Relaxed point defects in Bi2KNaTi4O12 (R3)

Each is one defect in a periodic cell, named by the atoms that it adds and removes. Nearby atoms may have rearranged, and its site needn't be the most stable one. Unless it was free, the lattice is the bulk crystal's, which may come from another functional.

O in place of one K atom (Bi6K2Na3O37Ti12, charge +2, atomic moments summing to 0.9 μB), loosely relaxed in r2SCAN:
60
Lattice="-8.2614 -4.7697 0 -8.2614 4.7697 0 -2.7538 -1.5899 -9.1743" pbc="T T T"
Ti -13.82 -1.6 -8.995
Ti -11.033 3.16 -8.974
O -9.613 -5.303 -8.176
O -13.743 -3.342 -8.162
O -9.766 -0.874 -8.192
O -15.313 -0.903 -8.129
O -4.28 -0.889 -8.097
O -10.876 1.565 -8.083
O -7.872 -3.039 -7.984
O -12.465 -0.672 -8.043
K -11.031 -3.146 -7.869
O -6.952 -1.03 -7.928
K -8.24 1.474 -7.89
O -6.703 -2.394 -7.686
Ti -16.499 -0.097 -6.575
Ti -11.012 -0.006 -6.599
Ti -5.405 0.006 -6.561
O -12.198 -4.21 -5.68
O -9.413 -3.714 -5.695
O -16.816 -1.644 -5.716
O -11.277 -1.585 -5.68
O -14.965 0.462 -5.679
O -9.459 0.485 -5.674
O -6.679 1.022 -5.681
O -5.722 -1.544 -5.579
O -12.164 1.052 -5.62
Bi -13.746 -1.559 -5.245
Bi -8.292 -1.577 -5.176
Bi -11.024 3.073 -5.15
Ti -5.539 -3.176 -4.455
Ti -11.005 -3.198 -4.417
Ti -8.226 1.572 -4.394
O -6.956 2.694 -3.555
O -12.556 -2.592 -3.518
O -7.076 -2.65 -3.5
O -9.72 -2.071 -3.506
O -13.466 -0.063 -3.527
O -7.928 -0.058 -3.461
O -2.465 -0.032 -3.482
O -9.789 2.164 -3.513
O -4.194 -2.151 -3.449
Na -5.464 -0.009 -3.307
Na -11.024 0.048 -3.152
Na -16.538 -0.029 -3.108
Ti -13.728 -1.545 -2.183
Ti -8.334 -1.572 -2.123
Ti -2.832 -1.553 -2.045
O -8.651 -3.177 -1.16
O -12.314 -0.876 -1.198
O -14.988 -0.477 -1.174
O -4.046 -0.509 -1.166
O -5.779 1.608 -1.235
O -6.735 -1.189 -1.104
O -9.518 -0.6 -1.125
O -11.108 1.6 -1.11
O -9.501 3.821 -1.142
Bi -13.773 1.327 -0.768
Bi -10.818 -3.229 -0.712
Bi -8.624 1.706 -0.617
Ti -5.764 0.098 -0.223

O in place of one K atom (Bi6K2Na3O37Ti12, charge -2, atomic moments summing to 0.9 μB), loosely relaxed in r2SCAN:
60
Lattice="-8.2614 -4.7697 0 -8.2614 4.7697 0 -2.7538 -1.5899 -9.1743" pbc="T T T"
Ti -13.817 -1.415 -9.093
Ti -8.239 -1.6 -8.972
Ti -2.872 -1.61 -8.996
O -13.628 -3.195 -8.116
O -15.298 -0.855 -8.146
O -6.889 -0.605 -8.094
O -10.924 1.529 -8.068
O -9.682 -5.446 -8.002
O -8.173 -3.201 -8.021
O -9.687 -0.858 -8.03
O -4.253 -0.871 -8.032
O -12.3 -0.843 -7.882
K -11.02 -3.168 -7.792
K -8.282 1.618 -7.842
Ti -8.258 -4.728 -6.605
Ti -11.099 0.006 -6.6
Ti -5.523 0 -6.604
O -5.894 -1.551 -5.656
O -6.706 1.085 -5.674
O -12.249 -4.264 -5.643
O -9.462 -3.719 -5.612
O -16.791 -1.563 -5.635
O -14.996 0.504 -5.648
O -9.483 0.54 -5.637
O -12.216 1.081 -5.621
O -11.269 -1.549 -5.529
Bi -13.797 -1.561 -5.171
Bi -8.269 -1.517 -5.18
Bi -2.798 -1.515 -5.158
Ti -5.526 -3.151 -4.426
Ti -8.31 1.638 -4.408
Ti -11.004 -3.156 -4.348
O -4.259 -1.995 -3.566
O -12.597 -2.619 -3.486
O -7.078 -2.597 -3.471
O -2.465 -0.052 -3.473
O -13.466 -0.032 -3.509
O -7.937 -0.037 -3.522
O -6.969 2.693 -3.484
O -9.72 -2.108 -3.42
O -9.831 2.161 -3.441
Na -11.021 -0.051 -3.258
Na -8.24 -4.717 -3.113
Na -5.497 0.029 -3.059
Ti -13.756 -1.602 -2.037
Ti -8.257 -1.518 -2.041
Ti -11.022 3.156 -1.953
O -11.822 1.299 -1.58
O -9.386 4.014 -1.265
O -9.502 -0.424 -1.169
O -12.187 -1.139 -1.119
O -6.75 -0.898 -1.138
O -4.029 -0.612 -1.134
O -14.928 -0.509 -1.091
O -5.722 1.601 -1.119
O -8.427 -3.038 -1.02
Bi -5.698 -3.16 -0.589
Bi -11.042 -3.088 -0.56
Bi -8.294 1.577 -0.527
O -10.518 2.089 -0.389

O in place of one Na atom (Bi6K3Na2O37Ti12, charge +1), loosely relaxed in r2SCAN:
60
Lattice="-8.2614 -4.7697 0 -8.2614 4.7697 0 -2.7538 -1.5899 -9.1743" pbc="T T T"
Ti -13.811 -1.595 -9.041
Ti -8.323 -1.585 -9.047
Ti -11.076 3.132 -8.921
O -4.219 -0.78 -8.161
O -9.645 -5.466 -8.145
O -13.712 -3.216 -8.078
O -8.153 -3.235 -8.112
O -15.257 -0.855 -8.093
O -9.748 -0.881 -8.085
O -12.417 -0.67 -8.138
O -6.905 -0.657 -8.143
O -10.851 1.511 -8.076
K -11.042 -3.178 -7.873
K -5.527 -3.169 -7.863
K -8.257 1.583 -7.846
Ti -16.53 -0.016 -6.594
Ti -11.017 -0.016 -6.576
Ti -5.522 0.025 -6.587
O -12.255 -4.236 -5.67
O -9.489 -3.689 -5.71
O -16.824 -1.604 -5.697
O -11.378 -1.58 -5.667
O -5.76 -1.589 -5.742
O -14.999 0.514 -5.701
O -12.223 1.06 -5.685
O -9.503 0.483 -5.636
O -6.758 1.006 -5.649
Bi -8.282 -1.574 -5.278
Bi -13.779 -1.538 -5.255
Bi -2.816 -1.592 -5.161
Ti -10.952 -3.225 -4.419
Ti -5.54 -3.179 -4.417
Ti -8.278 1.678 -4.41
O -7.033 -2.419 -3.593
O -9.711 -2.074 -3.576
O -13.453 -0.073 -3.552
O -12.576 -2.622 -3.48
O -4.237 -2.122 -3.515
O -2.529 -0.047 -3.477
O -9.855 2.179 -3.505
O -6.933 2.628 -3.533
O -8.019 0.005 -3.426
Na -5.485 -0.05 -3.161
Na -11.028 0.019 -3.145
O -15.969 0.273 -2.271
Ti -13.691 -1.708 -2.234
Ti -8.23 -1.453 -2.227
Ti -2.736 -1.578 -2.059
O -8.284 -3.458 -1.401
O -15.172 -0.521 -1.308
O -4.017 -0.566 -1.16
O -11.302 1.534 -1.181
O -5.811 1.607 -1.15
O -12.338 -1.048 -1.131
O -6.758 -1.046 -1.148
O -9.537 -0.764 -1.127
O -9.551 3.632 -0.997
Bi -11.142 -3.139 -0.61
Bi -5.472 -3.107 -0.604
Bi -8.34 1.611 -0.608

O in place of one Na atom (Bi6K3Na2O37Ti12, charge -1), loosely relaxed in r2SCAN:
60
Lattice="-8.2614 -4.7697 0 -8.2614 4.7697 0 -2.7538 -1.5899 -9.1743" pbc="T T T"
Ti -19.203 -1.592 -9.088
Ti -13.72 -1.584 -9.079
Ti -8.242 -1.592 -9.017
O -15.242 -0.852 -8.17
O -10.881 1.543 -8.17
O -9.63 -5.394 -8.051
O -13.624 -3.221 -8.134
O -9.734 -0.853 -8.08
O -12.403 -0.671 -8.106
O -6.855 -0.673 -8.148
O -8.157 -3.179 -8.038
O -4.187 -0.841 -8.037
K -13.758 1.583 -7.876
K -8.216 1.587 -7.864
K -11.009 -3.165 -7.846
Ti -8.299 -4.764 -6.601
Ti -11.026 -0.003 -6.622
Ti -5.483 -0.02 -6.626
O -12.255 -4.236 -5.673
O -9.506 -3.742 -5.669
O -16.804 -1.596 -5.702
O -11.322 -1.558 -5.671
O -5.841 -1.578 -5.706
O -14.981 0.537 -5.713
O -9.492 0.518 -5.7
O -12.198 1.106 -5.705
O -6.705 1.059 -5.696
Bi -2.783 -1.607 -5.269
Bi -13.746 -1.652 -5.193
Bi -8.303 -1.502 -5.182
Ti -5.629 -3.234 -4.452
Ti -10.982 -3.23 -4.382
Ti -8.261 1.677 -4.396
O -4.273 -2.072 -3.591
O -9.888 2.166 -3.551
O -12.588 -2.625 -3.531
O -7.046 -2.534 -3.494
O -9.736 -2.084 -3.511
O -13.436 -0.053 -3.536
O -2.572 -0.073 -3.507
O -7.988 -0.023 -3.536
O -6.929 2.608 -3.503
Na -10.972 -0.019 -3.15
Na -5.575 0.061 -3.141
Ti -2.988 -1.654 -2.224
Ti -8.25 -1.58 -2.078
Ti -13.675 -1.541 -2.072
O -8.546 3.825 -1.582
O -12.093 -1.124 -1.242
O -4.154 -0.66 -1.193
O -9.499 -0.511 -1.187
O -11.336 1.543 -1.24
O -6.818 -0.88 -1.14
O -5.821 1.65 -1.123
O -8.511 -3.084 -1.044
O -1.647 -0.805 -1.027
O -14.65 -0.413 -0.985
Bi -8.133 1.532 -0.661
Bi -10.898 -3.187 -0.609
Bi -5.493 -3.168 -0.596

O in place of one Na atom (Bi6K3Na2O37Ti12, charge -3), loosely relaxed in r2SCAN:
60
Lattice="-8.2614 -4.7697 0 -8.2614 4.7697 0 -2.7538 -1.5899 -9.1743" pbc="T T T"
Ti -10.995 3.127 -9.14
Ti -8.327 -1.539 -9.029
O -13.769 -3.25 -8.257
O -12.465 -0.628 -8.165
O -9.699 -5.441 -8.132
O -9.821 -0.794 -8.137
O -8.3 -3.128 -8.016
O -4.293 -0.854 -8.019
O -6.97 -0.713 -8.031
O -15.257 -0.628 -7.961
O -10.997 1.582 -8.035
K -11.119 -3.161 -7.911
K -5.579 -3.178 -7.838
K -8.351 1.552 -7.761
Ti -5.536 -0.062 -6.679
Ti -11.153 -0.007 -6.665
Ti -8.275 -4.771 -6.622
O -12.288 -4.265 -5.712
O -9.619 -3.74 -5.716
O -16.831 -1.587 -5.694
O -11.445 -1.587 -5.728
O -5.845 -1.553 -5.66
O -9.582 0.438 -5.675
O -6.722 1.1 -5.713
O -15.12 0.668 -5.599
O -12.285 1.064 -5.646
Bi -13.854 -1.667 -5.203
Bi -2.891 -1.59 -5.228
Bi -8.348 -1.55 -5.233
Ti -11.032 -3.222 -4.46
Ti -5.651 -3.209 -4.36
Ti -8.29 1.667 -4.398
O -12.72 -2.656 -3.639
O -9.76 -2.071 -3.614
O -4.288 -2.058 -3.571
O -8.016 -0.04 -3.581
O -13.511 -0.041 -3.47
O -2.627 -0.024 -3.466
O -9.907 2.177 -3.54
O -6.991 2.583 -3.49
O -7.071 -2.489 -3.425
Na -10.986 0.02 -3.38
Na -5.585 0.031 -3.128
Ti -2.864 -1.603 -2.11
Ti -8.299 -1.535 -2.093
Ti -13.625 -1.536 -2.028
O -11.616 -1.466 -1.725
O -11.391 1.527 -1.27
O -15.39 -0.778 -1.202
O -6.876 -0.837 -1.165
O -9.487 -0.387 -1.21
O -8.665 -3.068 -1.088
O -4.195 -0.711 -1.142
O -5.589 1.655 -1.106
O -9.774 3.77 -1.028
Bi -10.987 -3.346 -0.685
O -13.15 -0.356 -0.612
Bi -8.396 1.602 -0.605
Bi -5.528 -3.103 -0.548
Ti -11.235 -0.174 -0.197

O in place of one Na atom (Bi6K3Na2O37Ti12, charge +2, atomic moments summing to 0.9 μB), loosely relaxed in r2SCAN:
60
Lattice="-8.2614 -4.7697 0 -8.2614 4.7697 0 -2.7538 -1.5899 -9.1743" pbc="T T T"
Ti -8.344 -1.575 -9.053
Ti -13.812 -1.601 -9.027
Ti -11.099 3.118 -8.861
O -9.651 -5.47 -8.186
O -13.713 -3.222 -8.08
O -8.141 -3.231 -8.108
O -15.257 -0.851 -8.083
O -9.76 -0.894 -8.075
O -4.235 -0.791 -8.137
O -12.425 -0.672 -8.125
O -6.925 -0.659 -8.132
O -10.85 1.5 -8.062
K -11.043 -3.191 -7.878
K -5.529 -3.168 -7.847
K -8.263 1.584 -7.849
Ti -16.52 -0.017 -6.602
Ti -11.007 -0.03 -6.56
Ti -5.519 0.027 -6.564
O -12.248 -4.245 -5.653
O -9.484 -3.683 -5.72
O -16.835 -1.609 -5.708
O -11.381 -1.589 -5.654
O -5.771 -1.591 -5.713
O -14.998 0.499 -5.695
O -12.221 1.054 -5.68
O -9.486 0.45 -5.625
O -6.752 1.012 -5.649
Bi -8.266 -1.595 -5.285
Bi -13.785 -1.531 -5.29
Bi -2.805 -1.588 -5.157
Ti -10.931 -3.231 -4.425
Ti -13.764 1.582 -4.419
Ti -8.274 1.695 -4.421
O -7.021 -2.477 -3.554
O -9.696 -2.069 -3.572
O -13.445 -0.084 -3.553
O -12.552 -2.641 -3.458
O -4.224 -2.128 -3.507
O -2.489 -0.053 -3.477
O -9.84 2.167 -3.497
O -6.931 2.647 -3.548
O -7.97 0.005 -3.435
Na -5.478 -0.053 -3.166
Na -11.035 0.024 -3.153
O -7.736 -4.424 -2.265
Ti -13.665 -1.735 -2.276
Ti -8.243 -1.402 -2.255
Ti -2.723 -1.562 -2.062
O -8.358 -3.498 -1.447
O -15.231 -0.435 -1.415
O -4.023 -0.568 -1.164
O -11.304 1.555 -1.164
O -6.779 -1.072 -1.134
O -12.365 -1.041 -1.123
O -9.54 -0.718 -1.142
O -5.831 1.618 -1.148
O -9.526 3.641 -1.001
Bi -11.192 -3.143 -0.602
Bi -5.41 -3.062 -0.606
Bi -8.356 1.585 -0.607

O in place of one Na atom (Bi6K3Na2O37Ti12, charge -2, atomic moments summing to 0.9 μB), loosely relaxed in r2SCAN:
60
Lattice="-8.2614 -4.7697 0 -8.2614 4.7697 0 -2.7538 -1.5899 -9.1743" pbc="T T T"
Ti -10.989 3.152 -9.131
Ti -8.334 -1.561 -9.036
O -13.754 -3.238 -8.252
O -12.498 -0.637 -8.178
O -9.674 -5.458 -8.139
O -9.834 -0.811 -8.145
O -6.963 -0.699 -8.07
O -10.998 1.565 -8.056
O -8.278 -3.153 -8.036
O -4.294 -0.856 -8.042
O -15.24 -0.664 -7.991
K -11.096 -3.177 -7.901
K -5.573 -3.169 -7.835
K -8.342 1.559 -7.775
Ti -5.549 -0.048 -6.655
Ti -8.288 -4.761 -6.604
Ti -11.122 0.011 -6.638
O -12.295 -4.258 -5.724
O -9.609 -3.734 -5.702
O -16.832 -1.584 -5.696
O -11.451 -1.578 -5.728
O -5.864 -1.548 -5.663
O -9.589 0.467 -5.675
O -12.289 1.069 -5.654
O -6.737 1.098 -5.71
O -15.113 0.66 -5.628
Bi -13.841 -1.643 -5.225
Bi -8.346 -1.565 -5.193
Bi -2.887 -1.586 -5.219
Ti -11.052 -3.216 -4.447
Ti -5.646 -3.208 -4.366
Ti -8.294 1.666 -4.398
O -12.743 -2.665 -3.64
O -9.808 -2.062 -3.57
O -4.297 -2.075 -3.565
O -8.033 -0.03 -3.56
O -7.105 -2.499 -3.454
O -13.533 -0.048 -3.496
O -2.643 -0.027 -3.475
O -9.909 2.192 -3.541
O -7.002 2.6 -3.491
Na -11.014 0.072 -3.354
Na -5.583 0.001 -3.137
Ti -13.746 -1.583 -2.086
Ti -8.3 -1.557 -2.074
Ti -2.841 -1.59 -2.11
O -11.723 -1.384 -1.729
O -11.382 1.537 -1.258
O -6.843 -0.908 -1.165
O -15.357 -0.765 -1.198
O -9.473 -0.411 -1.167
O -8.652 -3.089 -1.082
O -4.175 -0.692 -1.139
O -5.664 1.626 -1.14
O -9.754 3.785 -1.04
O -13.043 -0.459 -0.68
Bi -10.989 -3.355 -0.646
Bi -5.477 -3.108 -0.566
Bi -8.365 1.627 -0.614
Ti -11.115 -0.07 -0.05

O in place of one Ti atom (Bi6K3Na3O37Ti11, charge +2), loosely relaxed in r2SCAN:
60
Lattice="-8.2614 -4.7697 0 -8.2614 4.7697 0 -2.7538 -1.5899 -9.1743" pbc="T T T"
Ti -19.195 -1.552 -8.999
Ti -8.313 -1.547 -8.993
Ti -13.785 -1.678 -8.943
O -4.274 -0.898 -8.19
O -10.898 1.53 -8.177
O -9.648 -5.412 -8.133
O -13.644 -3.248 -8.071
O -8.132 -3.246 -8.148
O -15.254 -0.863 -8.111
O -9.744 -0.864 -8.12
O -6.892 -0.689 -8.119
O -12.403 -0.641 -8.137
K -11.037 -3.174 -7.857
K -8.241 1.605 -7.884
K -13.763 1.558 -7.831
Ti -8.326 -4.725 -6.616
Ti -5.496 -0.136 -6.629
Ti -10.95 0.112 -6.616
O -9.444 -3.552 -5.753
O -9.378 0.479 -5.767
O -5.945 -1.665 -5.74
O -11.351 -1.476 -5.718
O -3.827 0.106 -5.666
O -15.041 0.438 -5.686
O -6.635 1.012 -5.703
O -17.231 -1.486 -5.638
O -11.969 1.396 -5.64
Bi -8.262 -1.565 -5.263
Bi -13.758 -1.589 -5.232
Bi -2.75 -1.58 -4.71
Ti -5.603 -3.16 -4.39
Ti -10.946 -3.075 -4.413
Ti -8.211 1.501 -4.41
O -12.583 -2.616 -3.591
O -13.453 -0.059 -3.587
O -6.972 2.675 -3.59
O -10.534 -4.663 -3.53
O -7.148 -2.66 -3.511
O -9.755 -2.012 -3.501
O -4.441 -2.004 -3.522
O -7.906 -0.065 -3.49
O -9.797 1.941 -3.534
Na -16.501 -0.055 -3.119
Na -11.059 0.031 -3.073
Na -5.457 0.047 -3.086
Ti -13.763 -1.583 -2.097
Ti -8.263 -1.598 -2.08
O -11.002 3.159 -1.642
O -8.586 -3.234 -1.189
O -6.705 -1.056 -1.173
O -12.299 -0.835 -1.184
O -15.14 -0.675 -1.207
O -5.589 1.54 -1.189
O -11.404 1.854 -1.15
O -3.72 -0.559 -1.134
O -9.512 -0.539 -1.146
O -9.731 3.459 -1.117
Bi -10.973 -3.219 -0.679
Bi -5.488 -3.125 -0.667
Bi -8.327 1.533 -0.659

O in place of one Ti atom (Bi6K3Na3O37Ti11, charge +4, atomic moments summing to 1.7 μB), loosely relaxed in r2SCAN:
60
Lattice="-8.2614 -4.7697 0 -8.2614 4.7697 0 -2.7538 -1.5899 -9.1743" pbc="T T T"
Ti -10.931 -6.298 -8.959
Ti -8.243 -1.554 -8.956
Ti -13.747 -1.689 -8.894
O -8.032 -3.232 -8.171
O -4.3 -0.897 -8.188
O -10.882 1.54 -8.205
O -9.621 -5.352 -8.138
O -9.795 -0.871 -8.105
O -15.249 -0.839 -8.099
O -6.896 -0.6 -8.054
O -12.393 -0.646 -8.046
O -13.637 -3.213 -7.941
K -11.02 -3.199 -7.822
K -13.714 1.583 -7.842
K -8.274 1.623 -7.846
Ti -8.204 -4.718 -6.675
Ti -5.561 -0.056 -6.685
Ti -10.986 -0.037 -6.686
O -9.237 -3.326 -5.78
O -11.418 -1.555 -5.708
O -6.227 -1.613 -5.715
O -17.174 -1.435 -5.688
O -9.26 0.137 -5.75
O -3.868 0.099 -5.689
O -14.939 0.411 -5.71
O -6.637 1.078 -5.668
O -11.932 1.346 -5.697
Bi -13.767 -1.61 -5.241
Bi -8.256 -1.595 -5.046
Bi -11.004 3.183 -4.804
Ti -11.019 -3.083 -4.397
Ti -13.837 1.541 -4.393
Ti -8.145 1.514 -4.396
O -9.8 1.884 -3.676
O -10.501 -4.68 -3.624
O -4.442 -2.019 -3.615
O -7.174 -2.716 -3.499
O -12.574 -2.629 -3.525
O -9.768 -1.982 -3.505
O -13.445 -0.058 -3.528
O -7.86 -0.112 -3.462
O -6.997 2.668 -3.536
Na -16.526 -0.078 -3.095
Na -5.495 0.01 -3.144
Na -11.04 0.019 -3.047
Ti -13.755 -1.524 -2.066
Ti -8.293 -1.646 -1.97
O -10.88 2.955 -1.677
O -4.241 -0.105 -1.27
O -8.619 -3.302 -1.197
O -15.087 -0.593 -1.184
O -11.267 1.731 -1.195
O -9.729 3.394 -1.157
O -6.787 -1.138 -1.074
O -12.277 -0.918 -1.114
O -9.531 -0.582 -1.066
O -5.782 1.589 -1.145
Bi -11.026 -3.235 -0.7
Bi -5.507 -3.123 -0.678
Bi -8.225 1.502 -0.634

O in place of one Ti atom (Bi6K3Na3O37Ti11, charge -2), loosely relaxed in r2SCAN:
60
Lattice="-8.2614 -4.7697 0 -8.2614 4.7697 0 -2.7538 -1.5899 -9.1743" pbc="T T T"
Ti -13.705 -1.598 -9.125
Ti -2.8 -1.584 -9.052
Ti -8.252 -1.518 -9.099
O -9.743 -5.49 -8.169
O -13.554 -3.234 -8.164
O -9.736 -0.792 -8.152
O -6.917 -0.552 -8.168
O -8.132 -3.059 -8.088
O -15.073 -0.905 -8.1
O -4.294 -0.886 -8.111
O -12.347 -0.697 -8.128
O -10.959 1.533 -8.124
K -10.935 -3.202 -7.873
K -8.307 1.676 -7.946
K -13.764 1.564 -7.847
Ti -5.507 0.059 -6.665
Ti -10.944 -0.05 -6.619
O -16.583 -1.454 -5.828
O -9.455 0.621 -5.758
O -6.756 1.197 -5.793
O -12.265 -4.197 -5.711
O -9.439 -4.03 -5.693
O -11.099 -1.638 -5.741
O -5.798 -1.47 -5.693
O -14.918 0.798 -5.593
O -12.167 1.02 -5.614
Bi -14.327 -1.366 -5.535
Bi -8.068 -2.191 -5.417
Bi -2.851 -1.556 -5.2
O -17.181 -0.424 -4.974
Ti -11.134 -3.114 -4.368
Ti -8.281 1.429 -4.441
Ti -13.669 1.505 -4.335
O -9.662 -2.208 -3.573
O -9.841 2.18 -3.615
O -6.988 2.761 -3.628
O -7.039 -2.591 -3.48
O -4.21 -2.011 -3.529
O -7.924 -0.007 -3.468
O -2.592 -0.017 -3.48
O -12.547 -2.559 -3.449
O -13.44 -0.01 -3.412
Na -10.978 -0.068 -3.15
Na -5.494 -0.001 -3.13
Na -8.221 -4.729 -2.894
Ti -13.794 -1.572 -2.156
Ti -8.223 -1.605 -2.141
Ti -2.764 -1.573 -2.099
O -9.501 -0.558 -1.252
O -5.83 1.554 -1.27
O -8.582 -3.174 -1.161
O -12.251 -1.087 -1.154
O -6.76 -1.037 -1.154
O -15.061 -0.649 -1.173
O -11.207 1.578 -1.21
O -9.5 3.753 -1.215
O -3.983 -0.555 -1.139
Bi -11.008 -3.13 -0.672
Bi -8.261 1.634 -0.639
Bi -5.48 -3.129 -0.293

O in place of one Ti atom (Bi6K3Na3O37Ti11, charge -4), loosely relaxed in r2SCAN:
60
Lattice="-8.2614 -4.7697 0 -8.2614 4.7697 0 -2.7538 -1.5899 -9.1743" pbc="T T T"
Ti -13.783 -1.694 -9.109
Ti -8.308 -1.488 -9
Ti -10.94 3.171 -8.951
O -15.267 -0.839 -8.22
O -6.851 -0.588 -8.16
O -9.597 -5.306 -8.075
O -4.214 -0.826 -8.12
O -8.138 -3.15 -8.022
K -5.506 -3.153 -7.879
O -13.609 -3.096 -7.877
K -11.016 -3.109 -7.893
O -12.408 -0.652 -7.944
K -8.24 1.598 -7.891
O -10.856 1.66 -7.942
O -9.664 -0.849 -7.815
Ti -11.084 0.007 -6.874
Ti -5.429 0.049 -6.754
Ti -8.288 -4.728 -6.644
O -5.896 -1.547 -5.775
O -12.208 -4.302 -5.663
O -9.442 -3.653 -5.659
O -16.751 -1.551 -5.691
O -14.981 0.532 -5.748
O -6.688 1.057 -5.669
O -11.39 -1.524 -5.598
O -9.467 0.562 -5.59
O -12.219 1.103 -5.619
Bi -8.186 -1.563 -5.26
Bi -13.792 -1.555 -5.187
Bi -2.774 -1.488 -4.772
Ti -8.221 1.534 -4.598
Ti -13.732 1.59 -4.485
Ti -11.006 -3.05 -4.428
O -7.148 -2.624 -3.57
Na -10.997 0.028 -3.629
O -12.646 -2.65 -3.502
O -9.769 -1.984 -3.492
O -4.437 -2.005 -3.527
O -13.476 -0.053 -3.525
O -7.867 -0.034 -3.499
O -2.373 0.174 -3.417
O -9.685 2.053 -3.384
O -7.017 2.708 -3.433
Na -8.183 -4.689 -3.066
Na -5.514 -0.01 -3.009
Ti -8.244 -1.555 -2.08
Ti -13.736 -1.659 -2.004
O -11.71 0.807 -1.59
Bi -8.752 1.868 -1.444
O -8.413 -3.11 -1.151
O -6.791 -0.969 -1.101
O -9.468 -0.462 -1.136
O -4.207 -0.48 -1.084
O -14.803 -0.425 -1.056
O -6.004 1.618 -1.104
O -9.291 3.962 -1.112
O -12.158 -1.501 -1.04
Bi -2.723 1.017 -0.969
O -10.923 1.807 -0.889
Bi -5.505 -3.035 -0.649

O in place of one Ti atom (Bi6K3Na3O37Ti11, charge -6), loosely relaxed in r2SCAN:
60
Lattice="-8.2614 -4.7697 0 -8.2614 4.7697 0 -2.7538 -1.5899 -9.1743" pbc="T T T"
Ti -13.753 -1.576 -9.155
Ti -8.281 -1.533 -9.169
Ti -2.807 -1.602 -9.077
O -6.911 -0.645 -8.155
O -9.755 -5.449 -8.056
O -13.673 -3.233 -8.087
K -11.098 -3.15 -8.061
O -8.078 -3.107 -8.054
K -5.441 -3.124 -8.094
O -9.775 -0.892 -8.111
O -4.23 -0.861 -8.112
O -12.394 -0.649 -8.081
O -10.885 1.522 -8.108
K -8.276 1.526 -8.101
O -15.167 -0.946 -8.027
Ti -11.005 -0.034 -6.572
Ti -5.506 0.02 -6.54
O -10.056 -3.428 -5.85
O -14.436 0.864 -5.885
O -8.546 2.52 -5.876
Bi -8.008 -2.673 -5.665
Bi -14.828 -1.279 -5.661
O -12.39 -4.107 -5.578
O -5.626 -1.55 -5.623
Bi -1.954 -0.851 -5.588
O -9.451 0.046 -5.556
O -6.774 0.852 -5.553
O -11.84 1.275 -5.551
O -11.694 -1.391 -5.548
O -16.51 -0.01 -5.031
Ti -8.452 1.226 -4.469
Ti -13.362 1.62 -4.505
Ti -11.218 -2.86 -4.431
O -7.089 -2.653 -3.499
O -9.82 -2.071 -3.451
O -13.419 -0.003 -3.485
O -2.397 -0.015 -3.469
O -9.83 2.078 -3.503
O -7.045 2.715 -3.47
O -4.29 -2.026 -3.282
Na -5.515 0.022 -3.331
O -12.605 -2.694 -3.229
O -7.887 0.008 -3.181
Na -11.018 0.003 -3.045
Na -8.263 -4.766 -2.855
Ti -13.876 -1.533 -2.352
Ti -8.177 -1.671 -2.312
Ti -2.769 -1.507 -2.302
O -8.58 -3.207 -1.167
O -3.924 -0.474 -1.172
O -5.898 1.571 -1.161
O -9.451 3.682 -1.168
O -6.7 -1.157 -1.101
O -12.231 -1.051 -1.139
O -9.491 -0.574 -1.12
O -14.984 -0.525 -1.136
O -11.251 1.583 -1.126
Bi -11.055 -3.07 -0.663
Bi -8.319 1.558 -0.676
Bi -5.514 -3.154 -0.335

O in place of one Ti atom (Bi6K3Na3O37Ti11, charge -1, atomic moments summing to 0.9 μB), loosely relaxed in r2SCAN:
60
Lattice="-8.2614 -4.7697 0 -8.2614 4.7697 0 -2.7538 -1.5899 -9.1743" pbc="T T T"
Ti -13.71 -1.578 -9.117
Ti -8.255 -1.513 -9.097
Ti -2.811 -1.581 -9.035
O -9.746 -5.49 -8.18
O -13.554 -3.232 -8.154
O -6.918 -0.55 -8.158
O -8.133 -3.053 -8.09
O -15.081 -0.909 -8.093
O -4.301 -0.883 -8.09
O -9.739 -0.794 -8.136
O -12.351 -0.692 -8.118
O -10.959 1.53 -8.111
K -10.941 -3.186 -7.884
K -8.302 1.68 -7.941
K -13.77 1.568 -7.842
Ti -5.491 0.1 -6.691
Ti -10.939 -0.054 -6.63
O -9.435 -4.101 -5.786
O -16.697 -1.372 -5.839
O -9.44 0.628 -5.768
O -6.74 1.238 -5.794
O -12.246 -4.214 -5.717
O -11.154 -1.622 -5.712
O -5.848 -1.429 -5.674
O -14.897 0.79 -5.59
O -12.161 1.043 -5.608
Bi -14.179 -1.401 -5.472
Bi -7.981 -2.08 -5.376
Bi -2.896 -1.64 -5.217
O -8.752 -5.039 -5.097
Ti -11.143 -3.125 -4.357
Ti -8.276 1.418 -4.435
Ti -13.682 1.483 -4.297
O -15.274 -1.988 -3.657
O -9.665 -2.242 -3.576
O -9.829 2.163 -3.621
O -7.033 -2.615 -3.458
O -4.217 -2.017 -3.534
O -7.919 -0.061 -3.526
O -2.514 -0.059 -3.529
O -12.574 -2.604 -3.45
O -13.41 -0.051 -3.421
Na -10.972 -0.074 -3.14
Na -5.512 -0.024 -3.12
Na -8.268 -4.734 -2.878
Ti -13.807 -1.576 -2.121
Ti -8.237 -1.618 -2.113
Ti -2.767 -1.57 -2.102
O -9.512 -0.575 -1.261
O -5.851 1.556 -1.271
O -6.77 -1.031 -1.15
O -15.085 -0.659 -1.175
O -3.991 -0.543 -1.157
O -11.219 1.573 -1.206
O -9.515 3.738 -1.198
O -8.59 -3.186 -1.148
O -12.267 -1.094 -1.138
Bi -11.016 -3.12 -0.671
Bi -8.271 1.645 -0.627
Bi -5.481 -3.124 -0.299
